Relaxed surfaces of Sr3Ga2O6 (I4/mmm)

Miller indices refer to the conventional cell with roughly a = 3.9 Å, c = 20.1 Å. A slab's termination, or an adsorbate's site, needn't be the most stable one. Unless it was free, the lattice is the bulk crystal's, which may come from another functional.

A (001) slab (4 Ga, 12 O and 6 Sr atoms), relaxed in r2SCAN:
22
Lattice="3.8508 0 0 0 3.8508 0 0 0 33.4022" pbc="T T F"
O 0 0 7.699
Sr 1.925 1.925 8.01
Ga 0 0 9.551
O 1.925 0 9.951
O 0 1.925 9.951
Sr 1.925 1.925 11.66
O 1.925 0 13.363
O 0 1.925 13.363
Ga 0 0 13.753
Sr 1.925 1.925 15.323
O 0 0 15.618
O 1.925 1.925 17.784
Sr 0 0 18.08
Ga 1.925 1.925 19.65
O 1.925 0 20.039
O 0 1.925 20.039
Sr 0 0 21.743
O 1.925 0 23.451
O 0 1.925 23.451
Ga 1.925 1.925 23.851
Sr 0 0 25.392
O 1.925 1.925 25.703

A (101) slab (6 Ga, 18 O and 9 Sr atoms), relaxed in r2SCAN:
33
Lattice="3.8508 0 0 -1.9254 10.2662 0 0 0 26.1081" pbc="T T F"
O 0 2.088 7.598
Ga 1.925 2.539 7.926
O 1.925 4.274 8.468
Sr 1.925 6.648 8.773
O 0 8.418 8.893
Sr 1.925 10.236 9.138
O 1.925 1.556 9.558
Sr 0 3.641 10.02
O 0 6.031 10.511
Ga 0 7.898 10.768
O 1.925 8.268 10.841
O 0 1.271 11.422
Ga 1.925 1.653 11.533
O 1.925 3.492 11.913
Sr 1.925 5.961 12.404
O 0 7.891 12.753
Sr 1.925 9.544 13.054
O 1.925 0.931 13.355
Sr 0 2.861 13.704
O 0 5.33 14.195
Ga 0 7.169 14.575
O 1.925 7.55 14.686
O 0 0.554 15.267
Ga 1.925 0.924 15.34
O 1.925 2.79 15.597
Sr 1.925 5.181 16.088
O 0 7.266 16.55
Sr 1.925 8.852 16.97
O 1.925 0.404 17.215
Sr 0 2.174 17.335
O 0 4.548 17.64
Ga 0 6.283 18.182
O 1.925 6.733 18.51

A (110) slab (8 Ga, 24 O and 12 Sr atoms), relaxed in r2SCAN with the first 18 atoms held:
44
Lattice="5.4459 0 0 -2.7229 10.084 0 0 0 26.2917" pbc="T T F"
Sr 2.723 0 11.784
Ga 0 2.094 11.784
Sr 2.723 3.663 11.784
O 0 3.959 11.784
O 2.723 6.125 11.784
Sr 0 6.421 11.784
Ga 2.723 7.99 11.784
O 1.361 1.704 13.146
O 4.084 1.704 13.146
O -1.361 8.38 13.146
O 1.361 8.38 13.146
Sr 0 0 14.507
Ga 2.723 2.094 14.507
Sr 0 3.663 14.507
O 2.723 3.959 14.507
O 0 6.125 14.507
Sr 2.723 6.421 14.507
Ga 0 7.99 14.507
O 4.098 1.808 7.838
O -1.375 8.276 7.838
Sr 0 0 8.759
Sr 0.033 3.702 9.041
Sr 2.69 6.382 9.041
Ga 2.947 2.158 9.141
Ga -0.225 7.926 9.141
O 2.716 4.002 9.297
O 0.007 6.082 9.297
O 1.404 1.644 10.082
O 1.319 8.44 10.082
O 4.178 1.625 10.549
O -1.455 8.459 10.549
O 1.455 1.625 15.742
O 1.268 8.459 15.742
O 4.127 1.644 16.21
O -1.404 8.44 16.21
O -0.007 4.002 16.995
O 2.73 6.082 16.995
Ga 0.225 2.158 17.151
Ga 2.498 7.926 17.151
Sr 2.756 3.702 17.251
Sr -0.033 6.382 17.251
Sr 2.723 0 17.533
O 1.375 1.808 18.454
O 1.348 8.276 18.454

A (100) slab (12 Ga, 36 O and 18 Sr atoms), relaxed in r2SCAN:
66
Lattice="3.8508 0 0 0 20.1681 0 0 0 25.027" pbc="T T F"
O 0 1.937 7.499
O 0 18.231 7.499
Ga 1.925 2.386 7.737
Ga 1.925 17.782 7.737
O 0 8.338 7.765
Sr 1.925 10.084 7.777
O 0 11.83 7.765
O 1.925 4.185 8.004
Sr 1.925 6.532 7.951
Sr 1.925 13.637 7.951
O 1.925 15.984 8.004
Sr 0 0 9.281
O 1.925 1.681 9.51
O 1.925 18.487 9.51
Sr 0 3.774 9.63
Sr 0 16.394 9.63
O 0 6.225 9.732
Ga 0 8.1 9.717
O 1.925 8.486 9.704
O 1.925 11.682 9.704
Ga 0 12.068 9.717
O 0 13.943 9.732
O 0 1.708 11.416
Ga 1.925 2.082 11.433
Ga 1.925 18.087 11.433
O 0 18.46 11.416
O 1.925 3.959 11.536
O 1.925 16.21 11.536
Sr 1.925 6.456 11.646
Sr 1.925 13.712 11.646
O 0 8.413 11.657
Sr 1.925 10.084 11.722
O 0 11.755 11.657
Sr 0 0 13.305
O 1.925 1.671 13.37
Sr 0 3.628 13.381
Sr 0 16.54 13.381
O 1.925 18.497 13.37
O 0 6.126 13.491
O 0 14.043 13.491
Ga 0 8.002 13.594
O 1.925 8.376 13.611
O 1.925 11.792 13.611
Ga 0 12.166 13.594
O 0 1.598 15.323
Ga 1.925 1.984 15.31
O 1.925 3.859 15.296
O 1.925 16.309 15.296
Ga 1.925 18.184 15.31
O 0 18.57 15.323
Sr 1.925 6.31 15.397
Sr 1.925 13.858 15.397
O 0 8.403 15.517
O 0 11.765 15.517
Sr 1.925 10.084 15.746
O 0 5.899 17.023
O 0 14.269 17.023
Sr 0 3.553 17.076
Sr 0 16.616 17.076
Sr 0 0 17.25
O 1.925 1.746 17.262
Ga 0 7.698 17.29
Ga 0 12.47 17.29
O 1.925 18.422 17.262
O 1.925 8.147 17.528
O 1.925 12.021 17.528
